Relaxed structures from a DFT study of an O vacancy near the interface of amorphous Al2O3 on amorphous InGaZn4O7

They can include metastable forms and reference structures, such as a clean host or a free molecule. Learned potentials proposed many of the starting structures, and made any amorphous part.

A reaction's end (Al52Ga11H2In11O154Zn44, charge +2), relaxed in r2SCAN:
274
Lattice="11 0 0 0 11 0 0 0 25.5228" pbc="T T T"
O 2.185 0.321 0.021
Zn 3.592 4.425 0.027
Al 3.619 1.356 0.056
Zn 0.535 1.305 0.159
O 5.64 4.006 0.166
Al 10.656 4.571 0.331
O 8.533 7.663 0.302
Zn 5.055 8.597 0.311
Zn 2.254 6.942 0.354
Zn 10.557 7.921 0.426
Ga 6.653 0.581 0.469
In 7.344 5.706 0.464
O 7.031 9.807 0.481
O 3.223 8.832 0.777
Zn 8.659 2.337 1.415
O 3.021 5.604 1.442
O 6.061 7.196 1.449
O 4.012 1.88 1.707
O 10.435 1.53 1.837
In 7.71 8.64 2.006
O 6.931 1.413 2.109
O 7.821 4.137 2.112
O 10.825 4.448 2.13
O 0.919 7.606 2.093
In 5.725 3.213 2.292
Zn 4.456 6.531 2.413
Zn 1.344 5.686 2.588
Zn 2.423 8.912 2.61
Zn 10.757 10.853 2.786
O 9.567 9.258 2.873
O 1.71 10.669 3.044
Ga 3.09 0.944 3.05
Zn 0.399 2.733 3.131
H 7.616 6.663 3.191
O 4.927 4.896 3.337
H 8.293 6.89 3.441
Zn 10.701 7.794 3.648
O 3.827 7.932 3.629
O 6.969 9.591 3.638
O 4.462 0.021 3.839
O 2.215 2.434 3.788
In 9.015 4.563 3.779
Zn 6.364 0.674 3.888
O 5.637 2.549 4.38
O 2.068 5.471 4.42
Zn 5.269 8.984 4.474
O 10.16 6.117 4.565
Ga 8.661 9.961 4.585
In 3.462 3.836 4.689
O 10.276 0.06 4.762
O 10.3 3.209 4.767
Zn 5.743 5.74 4.885
O 0.982 8.36 4.996
Zn 2.672 7.307 5.114
Zn 1.021 10.311 5.303
O 7.715 0.365 5.394
O 7.647 5.108 5.35
O 9.022 8.405 5.515
O 6.268 7.402 5.623
Zn 4.301 0.507 5.731
In 0.475 4.832 5.692
Zn 9.468 1.512 5.94
O 4.692 4.63 6.121
Ga 7.99 6.912 6.066
O 2.458 0.249 6.193
In 6.463 3.228 6.247
O 5.091 9.775 6.221
O 1.906 3.595 6.638
In 10.716 7.977 6.744
O 3.284 7.749 6.877
O 5.409 1.458 7.042
Zn 1.565 1.673 7.032
Zn 6.655 10.803 6.959
O 8.218 2.452 7.142
Zn 5.331 8.205 7.345
O 0.562 6.146 7.375
O 0.747 9.582 7.448
Zn 2.799 9.608 7.46
O 10.738 1.508 7.567
O 8.85 7.05 7.737
Zn 4.687 5.107 8.011
Zn 2.349 6.777 8.225
O 6.238 4.004 8.264
O 6.766 9.559 8.427
Zn 9.737 2.892 8.531
Ga 1.996 3.839 8.52
Zn 4.263 1.196 8.6
O 5.618 6.736 8.561
Zn 0.079 10.912 8.676
Zn 7.04 2.328 8.818
O 2.582 2.124 8.883
O 3.868 10.306 8.928
Zn 7.234 5.564 9.032
Zn 10.243 5.733 8.953
O 3.114 5.143 9.13
O 8.799 4.483 9.323
In 8.347 8.551 9.347
O 0.401 4.023 9.382
O 9.564 10.188 9.691
O 2.296 7.788 9.8
O 5.732 1.37 9.948
O 8.605 2.052 10.072
Zn 5.691 10.228 10.086
O 10.401 7.182 10.228
O 1.186 0.002 10.28
Zn 5.498 7.276 10.418
O 7.514 7.027 10.477
In 2.849 9.619 10.708
Ga 8.586 0.385 10.829
In 2.176 1.717 10.998
Ga 1.052 7.294 11.034
Ga 8.452 3.677 11.122
O 7.275 10.213 11.244
O 6.622 3.933 11.3
Zn 3.457 5.117 11.254
O 4.762 8.842 11.252
Ga 5.434 2.492 11.378
Zn 0.431 4.405 11.361
O 3.729 3.2 11.482
Zn 10.815 10.037 11.454
O 3.526 0.325 11.796
O 9.631 4.946 11.827
Zn 8.99 6.927 11.785
O 1.695 5.798 12.009
O 4.935 6.138 11.956
O 1.202 8.825 12.041
O 0.727 2.675 12.145
O 9.752 0.431 12.23
O 9.422 8.647 12.634
Zn 6.478 5.31 12.763
O 8.453 2.657 12.86
Zn 4.745 7.842 12.999
Zn 7.768 9.578 13.02
O 5.671 1.617 13.091
Ga 10.19 2.01 13.15
Al 4.153 0.537 13.402
O 8.016 6.225 13.601
Zn 0.021 8.581 13.696
Zn 9.678 5.269 13.796
O 3.008 7.537 13.859
Zn 4.317 3.285 14.048
Al 1.999 6.083 14.014
Ga 7.117 2.429 14.1
Zn 1.591 2.682 14.142
O 6.36 8.319 14.089
O 2.717 4.437 14.196
O 0.211 6.659 14.203
O 3.225 1.677 14.262
O 6.184 4.076 14.311
O 4.24 9.981 14.311
O 0.245 1.231 14.387
O 10.503 3.694 14.381
O 7.216 10.644 14.574
O 1.244 9.615 14.833
Al 2.868 8.921 14.929
Al 7.588 7.309 14.962
Al 5.8 9.76 15.231
Al 0.374 10.993 15.544
O 7.803 1.894 15.741
O 9.073 7.812 15.823
O 9.715 10.417 15.932
Al 8.135 0.186 15.951
Al 5.891 4.776 16.043
O 4.347 5.705 15.98
O 1.812 6.018 15.963
Al 0.166 6.713 16.038
O 4.586 3.257 16.135
Al 10.744 3.758 16.102
Al 2.955 4.45 16.12
O 1.487 3.258 16.236
O 6.841 6.366 16.225
O 5.328 0.163 16.524
O 10.09 5.403 16.559
O 3.198 8.415 16.577
O 6.393 8.904 16.677
O 7.381 4.142 16.973
Al 9.736 8.967 16.957
O 0.897 0.527 17.056
Al 4.828 1.787 17.076
O 0.333 8.189 17.063
O 9.844 2.841 17.237
Al 3.511 6.51 17.38
Al 1.604 1.997 17.508
Al 7.949 2.518 17.518
Al 8.524 5.374 17.508
O 7.736 0.04 17.705
Al 6.425 7.465 17.781
Al 1.925 8.656 17.809
O 3.276 1.54 17.913
O 3.061 4.742 17.903
Al 6.081 10.251 17.943
O 6.149 2.324 18.194
O 5.023 6.564 18.412
O 7.779 6.605 18.56
O 2.424 7.204 18.616
O 9.471 9.438 18.657
O 2.212 10.036 18.829
O 1.084 2.941 18.909
O 8.77 1.909 19.108
Al 10.185 3.075 19.09
O 9.17 4.58 19.069
O 5.982 8.833 19.056
Al 8.936 0.147 19.226
Al 3.313 0.351 19.224
O 5.07 0.122 19.295
Al 2.487 4.182 19.438
Al 5.725 3.103 19.701
Al 9.998 8.508 20.048
O 3.917 3.114 20.073
O 6.442 4.695 20.052
O 1.136 5.289 20.066
Al 8.187 5.624 20.125
Al 5.184 5.941 20.054
O 0.723 8.406 20.147
O 10.68 0.244 20.265
Al 2.017 6.963 20.319
Al 1.189 10.136 20.406
O 9.341 6.994 20.455
Al 5.021 8.67 20.538
O 3.567 5.597 20.634
O 7.755 10.81 20.557
Al 6.093 0.345 20.796
O 2.448 0.43 20.783
O 10.526 3.027 20.945
O 3.297 8.362 20.974
O 5.87 2.055 21.129
O 5.844 7.184 21.16
Al 0.575 4.353 21.416
O 9.52 9.178 21.65
Al 10.753 1.424 21.66
O 5.309 10.001 21.652
Al 4.205 2.619 21.806
O 8.385 5.537 22.004
O 2.186 3.749 22.056
O 1.817 6.647 22.139
Al 9.039 7.284 22.176
Al 8.405 10.48 22.223
O 0.97 10.045 22.363
O 9.254 1.106 22.532
Al 3.272 5.347 22.487
Al 2.352 0.309 22.573
Al 2.95 8.084 22.738
O 3.949 1.153 22.782
O 4.678 4.062 22.785
O 6.856 0.31 23.045
O 1.07 1.601 22.956
O 10.799 4.804 22.97
Al 5.949 7.242 23.013
O 7.644 7.899 23.023
O 4.191 6.845 23.149
O 7.557 3.367 23.342
Al 8.977 4.558 23.297
O 10.423 7.485 23.303
Al 10.622 9.302 23.358
Al 5.074 10.6 23.368
Al 7.921 1.657 23.535
O 3.267 9.85 23.503
Al 0.815 6.352 23.658
Al 1.653 3.261 23.782
Al 6.034 4.184 23.886
O 8.976 9.917 23.908
O 2.279 5.101 24.096
O 6.48 5.861 24.075
O 5.764 8.854 24.08
O 1.927 7.87 24.238
Al 7.698 8.872 24.527
O 3.046 2.764 24.787
Al 2.128 9.576 25.012
O 5.052 0.441 25.083
O 0.387 3.152 25.108
O 9.038 4.73 25.1
O 0.297 9.557 25.096
O 8.046 1.548 25.272
O 0.328 6.142 25.444

A reaction's end (Al52Ga11H2In11O154Zn44, charge +2), relaxed in r2SCAN:
274
Lattice="11 0 0 0 11 0 0 0 25.5228" pbc="T T T"
O 2.206 0.311 0.022
Al 3.65 1.324 0.046
O 5.598 3.9 0.146
Zn 3.586 4.312 0.125
Zn 2.482 6.801 0.107
O 8.713 7.722 0.117
Zn 0.573 1.337 0.182
Zn 5.101 8.596 0.346
Al 10.623 4.641 0.354
Ga 6.692 0.407 0.54
In 7.133 5.439 0.598
Zn 10.81 8.049 0.637
O 7.088 9.614 0.602
O 3.233 8.761 0.754
O 3.012 5.589 1.44
O 6.021 7.091 1.38
Zn 8.65 2.202 1.485
O 3.996 1.86 1.704
O 10.467 1.533 1.847
O 6.916 1.292 2.15
O 7.765 3.949 2.096
O 10.765 4.527 2.154
O 0.88 7.628 2.244
In 7.757 8.29 2.153
In 5.691 3.073 2.383
Zn 4.448 6.483 2.446
Zn 1.351 5.733 2.558
Zn 2.454 8.878 2.612
H 8.371 6.585 2.692
Zn 10.784 10.839 2.784
O 9.577 9.27 2.854
O 1.72 10.637 2.996
Ga 3.069 0.923 3.059
Zn 0.364 2.759 3.164
O 4.919 4.83 3.328
O 3.842 7.886 3.641
O 6.987 9.515 3.615
In 8.988 4.724 3.664
O 2.196 2.432 3.767
Zn 10.628 7.816 3.775
O 4.433 10.952 3.807
Zn 6.336 0.55 3.89
O 5.519 2.449 4.432
O 1.988 5.467 4.418
Zn 5.312 8.916 4.481
Ga 8.672 9.986 4.549
O 10.299 0.11 4.744
O 10.249 3.307 4.718
In 3.411 3.834 4.724
O 9.978 6.213 4.839
Zn 5.772 5.724 4.865
O 0.994 8.364 5.046
Zn 2.657 7.287 5.125
O 7.61 4.996 5.273
O 7.706 0.375 5.351
Zn 1.005 10.318 5.355
O 6.407 7.366 5.573
O 9.073 8.535 5.597
Zn 4.347 0.516 5.7
In 0.416 4.834 5.732
Zn 9.478 1.542 5.909
Ga 8.182 6.85 5.908
O 4.685 4.645 6.103
O 2.497 0.261 6.168
In 6.479 3.211 6.214
O 5.118 9.755 6.206
O 1.898 3.595 6.629
In 10.757 7.993 6.81
O 3.341 7.735 6.861
Zn 6.688 10.794 6.945
Zn 1.596 1.661 7.041
O 5.444 1.436 7.055
O 8.232 2.428 7.133
Zn 5.438 8.166 7.293
O 0.619 6.149 7.405
Zn 2.889 9.606 7.419
O 0.809 9.609 7.464
O 10.76 1.516 7.55
O 8.887 6.995 7.691
Zn 4.712 5.096 7.997
O 6.268 4.002 8.223
Zn 2.414 6.783 8.225
O 6.796 9.55 8.413
Zn 9.741 2.88 8.523
Ga 2.007 3.847 8.513
O 5.641 6.726 8.547
Zn 4.279 1.198 8.596
Zn 0.093 10.928 8.678
Zn 7.041 2.321 8.801
O 2.6 2.131 8.878
Zn 7.279 5.582 8.95
O 3.894 10.31 8.928
Zn 10.268 5.721 8.95
O 3.144 5.132 9.13
O 8.814 4.478 9.312
In 8.389 8.523 9.28
O 0.418 4.016 9.386
O 9.572 10.181 9.681
O 2.318 7.783 9.804
O 5.74 1.377 9.946
O 8.611 2.05 10.064
Zn 5.711 10.216 10.07
O 10.415 7.189 10.208
O 1.198 0.01 10.281
O 7.539 7.034 10.442
Zn 5.529 7.274 10.405
In 2.863 9.623 10.695
Ga 8.588 0.381 10.819
In 2.187 1.724 10.998
Ga 1.063 7.294 11.026
Ga 8.454 3.681 11.105
Zn 3.469 5.122 11.241
O 4.774 8.835 11.24
O 6.627 3.929 11.302
O 7.259 10.249 11.264
Ga 5.443 2.488 11.378
Zn 0.437 4.407 11.363
Zn 10.824 10.039 11.445
O 3.739 3.203 11.501
O 3.532 0.326 11.795
O 9.634 4.953 11.816
Zn 8.992 6.936 11.766
O 4.946 6.141 11.945
O 1.702 5.801 12.01
O 1.206 8.825 12.034
O 0.734 2.677 12.148
O 9.761 0.433 12.217
O 9.419 8.645 12.633
Zn 6.483 5.308 12.756
O 8.457 2.662 12.859
Zn 4.742 7.844 12.985
Zn 7.764 9.579 13.017
O 5.67 1.622 13.099
Ga 10.191 2.01 13.139
Al 4.152 0.54 13.403
O 8.014 6.227 13.598
Zn 0.022 8.58 13.685
Zn 9.68 5.277 13.784
O 3.012 7.54 13.864
Zn 4.311 3.288 14.029
Al 2.002 6.088 14.013
Ga 7.118 2.437 14.097
Zn 1.586 2.689 14.142
O 6.35 8.313 14.095
O 2.716 4.444 14.205
O 0.217 6.663 14.213
O 3.219 1.68 14.26
O 6.179 4.081 14.311
O 4.235 9.985 14.312
O 0.234 1.242 14.393
O 10.508 3.708 14.376
O 7.212 10.633 14.581
O 1.239 9.618 14.826
Al 2.863 8.927 14.929
Al 7.583 7.308 14.959
Al 5.791 9.756 15.232
Al 0.37 10.996 15.537
O 7.793 1.896 15.742
O 9.055 7.825 15.828
O 9.711 10.428 15.935
Al 8.128 0.19 15.95
Al 5.885 4.774 16.04
O 4.349 5.711 15.996
O 1.822 6.027 15.979
Al 0.172 6.714 16.045
O 4.575 3.26 16.134
Al 10.736 3.765 16.098
Al 2.958 4.449 16.125
O 1.481 3.265 16.24
O 6.856 6.36 16.237
O 5.317 0.166 16.527
O 10.081 5.412 16.56
O 3.186 8.429 16.583
O 6.355 8.898 16.687
O 7.366 4.138 16.973
Al 9.73 8.975 16.952
O 0.903 0.519 17.051
Al 4.816 1.788 17.073
O 0.325 8.195 17.065
O 9.84 2.842 17.231
Al 3.489 6.515 17.381
Al 1.593 1.998 17.503
Al 7.941 2.524 17.517
Al 8.495 5.393 17.489
O 7.725 0.033 17.704
Al 6.406 7.469 17.793
Al 1.915 8.67 17.813
O 3.265 1.546 17.92
O 3.056 4.741 17.913
Al 6.065 10.251 17.945
O 6.133 2.324 18.2
O 4.998 6.584 18.431
O 7.756 6.606 18.573
O 2.401 7.211 18.618
O 9.471 9.444 18.656
O 2.192 10.044 18.849
O 1.069 2.937 18.908
O 8.766 1.91 19.101
Al 10.174 3.083 19.085
O 9.147 4.578 19.055
O 5.989 8.84 19.076
Al 8.924 0.149 19.217
Al 3.296 0.36 19.234
O 5.052 0.121 19.298
Al 2.457 4.175 19.435
Al 5.692 3.104 19.7
Al 9.989 8.499 20.039
O 3.881 3.107 20.093
O 6.412 4.692 20.054
O 1.118 5.29 20.069
Al 8.17 5.615 20.116
Al 5.162 5.945 20.066
O 0.712 8.411 20.17
O 10.668 0.256 20.285
Al 2.002 6.961 20.32
O 9.349 6.973 20.447
Al 1.171 10.145 20.424
Al 5.018 8.668 20.549
O 7.742 10.832 20.548
O 3.547 5.601 20.653
Al 6.078 0.346 20.792
O 2.444 0.436 20.808
O 10.515 3.048 20.949
O 3.289 8.357 20.974
O 5.846 2.056 21.132
O 5.822 7.178 21.19
Al 0.541 4.384 21.435
O 9.475 9.17 21.629
Al 10.738 1.448 21.669
O 5.298 10.007 21.655
Al 4.195 2.6 21.813
O 8.342 5.539 21.997
O 2.137 3.784 22.103
O 1.794 6.64 22.148
Al 9.011 7.302 22.151
Al 8.406 10.511 22.2
O 0.951 10.051 22.38
O 9.24 1.133 22.54
Al 3.244 5.35 22.501
Al 2.336 0.315 22.598
Al 2.932 8.098 22.724
O 3.941 1.158 22.829
O 4.648 4.053 22.781
O 6.847 0.315 23.043
O 1.051 1.613 22.981
O 10.755 4.835 22.994
Al 5.935 7.224 23.048
O 7.632 7.864 23.054
O 4.164 6.858 23.188
Al 8.928 4.603 23.323
O 10.385 7.499 23.29
O 7.567 3.357 23.422
Al 10.608 9.31 23.387
Al 5.08 10.584 23.378
O 3.266 9.847 23.502
Al 7.921 1.632 23.592
Al 0.76 6.385 23.661
Al 1.62 3.275 23.809
Al 6.003 4.159 23.868
O 8.959 9.947 23.883
O 2.283 5.13 24.146
O 6.446 5.829 24.121
O 5.772 8.875 24.087
O 1.884 7.901 24.208
Al 7.692 8.898 24.51
O 3.001 2.732 24.81
Al 2.148 9.573 25.018
O 5.086 0.37 25.127
O 0.344 3.202 25.136
O 8.996 4.918 25.123
O 0.311 9.602 25.105
H 9.02 6.921 25.173
O 8.035 1.443 25.321
O 0.33 6.204 25.47

A reaction's end (Al52Ga11H2In11O154Zn44, charge +2), relaxed in r2SCAN:
274
Lattice="11 0 0 0 11 0 0 0 25.5228" pbc="T T T"
O 2.185 0.32 0.019
Zn 3.59 4.424 0.026
Al 3.618 1.356 0.055
Zn 0.535 1.304 0.157
O 5.64 4.006 0.165
Al 10.655 4.57 0.329
O 8.532 7.662 0.301
Zn 5.055 8.597 0.31
Zn 2.252 6.942 0.356
Zn 10.555 7.92 0.422
Ga 6.653 0.581 0.467
In 7.344 5.705 0.463
O 7.03 9.806 0.481
O 3.223 8.833 0.776
Zn 8.659 2.336 1.414
O 3.02 5.604 1.442
O 6.061 7.195 1.447
O 4.011 1.88 1.706
O 10.435 1.53 1.835
In 7.71 8.639 2.005
O 6.931 1.412 2.108
O 7.821 4.136 2.111
O 10.825 4.447 2.128
O 0.92 7.606 2.091
In 5.725 3.212 2.29
Zn 4.455 6.53 2.411
Zn 1.343 5.685 2.588
Zn 2.423 8.912 2.609
Zn 10.757 10.853 2.785
O 9.567 9.258 2.872
Ga 3.089 0.945 3.049
O 1.709 10.67 3.043
Zn 0.398 2.733 3.13
H 7.618 6.66 3.182
O 4.926 4.896 3.335
H 8.293 6.887 3.436
Zn 10.702 7.795 3.645
O 3.827 7.933 3.628
O 6.968 9.592 3.637
O 4.461 0.022 3.838
O 2.214 2.435 3.788
In 9.015 4.563 3.778
Zn 6.364 0.675 3.887
O 5.639 2.55 4.378
O 2.068 5.472 4.419
Zn 5.268 8.985 4.472
O 10.165 6.116 4.559
Ga 8.66 9.961 4.584
In 3.461 3.836 4.688
O 10.276 0.06 4.761
O 10.3 3.209 4.766
Zn 5.742 5.739 4.883
O 0.982 8.36 4.995
Zn 2.672 7.308 5.112
O 7.647 5.111 5.348
Zn 1.019 10.311 5.303
O 7.714 0.365 5.394
O 9.019 8.404 5.513
O 6.263 7.402 5.622
Zn 4.3 0.507 5.73
In 0.475 4.832 5.69
Zn 9.468 1.513 5.938
O 4.692 4.629 6.12
Ga 7.985 6.914 6.067
O 2.457 0.249 6.193
In 6.463 3.228 6.245
O 5.091 9.776 6.22
O 1.905 3.595 6.638
In 10.714 7.976 6.741
O 3.282 7.751 6.876
O 5.407 1.459 7.041
Zn 1.564 1.674 7.03
Zn 6.655 10.804 6.959
O 8.217 2.453 7.141
Zn 5.328 8.207 7.344
O 0.559 6.146 7.374
O 0.743 9.582 7.446
Zn 2.796 9.609 7.46
O 10.737 1.509 7.566
O 8.846 7.05 7.736
Zn 4.687 5.108 8.01
Zn 2.348 6.777 8.224
O 6.239 4.006 8.263
O 6.766 9.56 8.426
Zn 9.737 2.893 8.531
Ga 1.996 3.839 8.52
Zn 4.262 1.196 8.599
O 5.617 6.738 8.56
Zn 0.077 10.912 8.675
Zn 7.039 2.329 8.818
O 2.581 2.124 8.882
O 3.867 10.305 8.927
Zn 7.236 5.567 9.028
Zn 10.243 5.733 8.953
O 3.113 5.144 9.129
O 8.799 4.484 9.323
In 8.346 8.552 9.348
O 0.401 4.024 9.381
O 9.563 10.189 9.691
O 2.293 7.789 9.799
O 5.731 1.371 9.947
O 8.604 2.053 10.072
Zn 5.691 10.229 10.086
O 10.399 7.182 10.227
O 1.186 0.002 10.279
Zn 5.497 7.275 10.417
O 7.513 7.028 10.476
In 2.848 9.619 10.707
Ga 8.586 0.386 10.829
In 2.175 1.717 10.998
Ga 1.05 7.294 11.034
Ga 8.451 3.678 11.121
O 7.274 10.214 11.244
O 6.621 3.933 11.299
Zn 3.456 5.118 11.253
O 4.761 8.842 11.25
Ga 5.433 2.493 11.377
Zn 0.431 4.405 11.361
O 3.728 3.2 11.481
Zn 10.815 10.037 11.454
O 3.526 0.326 11.794
O 9.631 4.946 11.826
Zn 8.989 6.927 11.784
O 1.694 5.799 12.008
O 4.935 6.138 11.955
O 1.202 8.826 12.04
O 0.727 2.675 12.145
O 9.751 0.432 12.23
O 9.421 8.647 12.633
Zn 6.478 5.31 12.762
O 8.452 2.658 12.86
Zn 4.744 7.842 12.998
Zn 7.766 9.578 13.02
O 5.671 1.617 13.09
Ga 10.19 2.011 13.15
Al 4.153 0.537 13.401
O 8.015 6.226 13.601
Zn 0.02 8.581 13.695
Zn 9.677 5.269 13.796
O 3.007 7.537 13.858
Zn 4.317 3.285 14.047
Al 1.999 6.083 14.014
Ga 7.116 2.428 14.1
Zn 1.591 2.682 14.141
O 6.359 8.319 14.088
O 2.716 4.437 14.195
O 0.211 6.66 14.203
O 3.225 1.677 14.261
O 6.183 4.076 14.31
O 4.239 9.981 14.31
O 0.244 1.232 14.387
O 10.502 3.694 14.38
O 7.215 10.644 14.573
O 1.244 9.616 14.832
Al 2.867 8.922 14.928
Al 7.587 7.31 14.962
Al 5.799 9.76 15.23
Al 0.373 10.994 15.543
O 7.803 1.894 15.74
O 9.072 7.812 15.823
O 9.714 10.417 15.931
Al 8.134 0.186 15.95
Al 5.89 4.776 16.042
O 4.346 5.705 15.979
O 1.812 6.018 15.963
Al 0.165 6.713 16.037
O 4.586 3.257 16.135
Al 10.743 3.758 16.101
Al 2.954 4.45 16.12
O 1.487 3.258 16.235
O 6.84 6.365 16.224
O 5.328 0.163 16.524
O 10.09 5.403 16.558
O 3.198 8.415 16.576
O 6.392 8.903 16.676
O 7.381 4.141 16.971
Al 9.735 8.967 16.956
O 0.897 0.527 17.056
Al 4.828 1.787 17.076
O 0.332 8.189 17.062
O 9.844 2.84 17.236
Al 3.51 6.509 17.379
Al 1.603 1.997 17.508
Al 7.948 2.518 17.517
Al 8.524 5.374 17.507
O 7.736 0.039 17.704
Al 6.424 7.465 17.781
Al 1.925 8.655 17.808
O 3.275 1.539 17.912
O 3.061 4.741 17.902
Al 6.08 10.251 17.942
O 6.149 2.324 18.193
O 5.022 6.564 18.412
O 7.779 6.605 18.559
O 2.423 7.204 18.615
O 9.47 9.438 18.656
O 2.212 10.035 18.828
O 1.083 2.941 18.908
O 8.77 1.908 19.107
Al 10.184 3.074 19.089
O 9.169 4.579 19.068
O 5.982 8.833 19.055
Al 8.936 0.146 19.225
Al 3.312 0.351 19.223
O 5.07 0.121 19.294
Al 2.487 4.182 19.438
Al 5.725 3.102 19.701
Al 9.998 8.508 20.047
O 3.918 3.112 20.073
O 6.442 4.694 20.051
O 1.135 5.289 20.065
Al 8.187 5.623 20.124
Al 5.183 5.94 20.053
O 0.723 8.406 20.146
O 10.68 0.243 20.264
Al 2.016 6.962 20.318
Al 1.189 10.135 20.405
O 9.341 6.993 20.454
Al 5.021 8.669 20.537
O 3.566 5.596 20.632
O 7.754 10.809 20.556
Al 6.093 0.344 20.795
O 2.448 0.429 20.782
O 10.525 3.027 20.944
O 3.296 8.361 20.973
O 5.871 2.054 21.128
O 5.844 7.183 21.159
Al 0.574 4.352 21.415
O 9.52 9.177 21.649
Al 10.753 1.424 21.659
O 5.309 10.001 21.651
Al 4.205 2.618 21.805
O 8.384 5.537 22.003
O 2.185 3.749 22.055
O 1.817 6.647 22.138
Al 9.039 7.283 22.176
Al 8.405 10.479 22.223
O 0.971 10.044 22.362
O 9.254 1.105 22.531
Al 3.272 5.346 22.486
Al 2.351 0.308 22.572
Al 2.95 8.082 22.737
O 3.949 1.153 22.781
O 4.678 4.061 22.784
O 6.856 0.309 23.044
O 1.07 1.6 22.954
O 10.798 4.804 22.968
Al 5.949 7.241 23.011
O 7.644 7.898 23.022
O 4.191 6.844 23.148
O 7.557 3.367 23.341
Al 8.976 4.557 23.296
O 10.423 7.484 23.303
Al 10.622 9.302 23.357
Al 5.074 10.598 23.367
Al 7.92 1.657 23.534
O 3.266 9.849 23.502
Al 0.814 6.351 23.657
Al 1.653 3.26 23.78
Al 6.033 4.183 23.885
O 8.975 9.916 23.907
O 2.278 5.1 24.095
O 6.479 5.86 24.073
O 5.764 8.854 24.079
O 1.927 7.869 24.237
Al 7.697 8.871 24.526
O 3.046 2.764 24.786
Al 2.128 9.575 25.01
O 5.052 0.441 25.082
O 0.387 3.15 25.106
O 9.037 4.729 25.099
O 0.297 9.557 25.094
O 8.046 1.548 25.271
O 0.327 6.141 25.443
